Relaxed structures: P21 HfZrO4(10-2) [ferroelectric hafnia (210)] on Pnna BiTaO4(010)

1 cell of HfZrO4(10-2) on 2 of BiTaO4(010), with [010] along [001]; the film is strained by −0.8% and −1.9% in the plane and +1.2% along its normal. The learned potential PET-MAD placed the film on the substrate, for up to three pairs of terminations. DFT then relaxed up to 6 Å on each side of the interface, with the rest of the substrate held and the rest of the film rigid, and the same atoms of each slab alone.

The strained slab of P21 HfZrO4(10-2) [ferroelectric hafnia (210)] alone (16 Hf, 64 O and 16 Zr atoms), relaxed in r2SCAN+rVV10:
96
Lattice="4.963 0 0 0 11.2677 0 0 0 32" pbc="T T F"
O 2.645 5.038 6.787
O 2.399 10.535 6.839
Zr 1.64 3.486 7.438
O 2.854 1.913 7.628
Hf 3.542 9.196 7.658
O 0.389 1.765 7.803
O 2.387 7.598 7.808
O 4.872 7.539 7.91
O 4.883 4.221 8.217
Zr 3.701 5.926 8.256
Hf 1.641 0.317 8.367
O 4.94 10.299 8.58
Hf 4.093 2.438 9.249
O 2.406 3.808 9.298
O 2.486 9.716 9.365
Zr 1.293 7.87 9.524
O 2.631 6.294 9.985
O 2.806 0.965 10.07
O 0.154 6.171 10.175
O 0.344 0.894 10.27
O 4.625 8.614 10.598
Zr 4.06 10.547 10.622
O 4.724 3.53 10.894
Hf 1.46 4.72 10.921
Hf 3.917 6.968 11.696
O 2.127 8.078 11.651
Zr 1.523 1.151 11.972
O 2.196 3.042 11.996
O 2.745 10.716 12.275
O 2.741 5.428 12.469
O 0.261 10.623 12.465
O 0.266 5.344 12.626
O 4.647 1.75 12.912
Zr 3.988 3.658 12.956
O 4.658 8.022 13.249
Hf 1.506 9.13 13.248
Hf 3.989 0.086 14.044
O 2.178 1.194 14.045
Zr 1.507 5.561 14.338
O 2.164 7.467 14.384
O 2.746 3.874 14.666
O 0.261 3.788 14.821
O 2.741 9.861 14.826
O 0.266 9.776 14.982
O 4.647 6.183 15.268
Zr 3.988 8.091 15.312
O 4.658 1.187 15.605
Hf 1.506 2.295 15.604
Hf 3.989 4.519 16.401
O 2.178 5.627 16.401
O 2.164 0.632 16.74
Zr 1.507 9.994 16.694
O 2.746 8.307 17.022
O 2.741 3.026 17.182
O 0.261 8.221 17.177
O 0.266 2.942 17.338
O 4.647 10.616 17.624
Zr 3.988 1.257 17.669
O 4.658 5.62 17.961
Hf 1.506 6.728 17.961
Hf 3.989 8.952 18.757
O 2.178 10.059 18.758
Zr 1.507 3.159 19.05
O 2.164 5.065 19.096
O 2.746 1.473 19.378
O 0.261 1.387 19.534
O 2.741 7.459 19.538
O 0.266 7.374 19.695
O 4.68 3.776 20.012
Zr 4.003 5.667 20.027
Hf 1.436 11.116 20.303
O 4.621 10.002 20.359
Hf 3.94 2.095 21.077
O 2.246 3.289 21.114
Zr 1.575 7.545 21.365
O 2.159 9.468 21.4
O 2.82 5.931 21.729
O 2.637 0.641 21.83
O 0.317 5.863 21.927
O 0.152 0.53 22.027
Zr 3.779 10.217 22.478
O 0.005 8.375 22.639
O 4.885 3.017 22.695
Hf 1.609 4.386 22.748
O 2.456 7.784 23.426
Hf 4.117 6.505 23.632
Zr 1.229 0.884 23.75
O 2.395 2.597 23.791
O 2.395 10.543 24.105
O 2.869 5.049 24.197
O 4.875 10.485 24.2
Hf 1.067 8.885 24.346
O 0.37 4.913 24.367
Zr 4.124 3.329 24.546
O 0.149 1.78 25.22
O 4.875 7.551 25.168
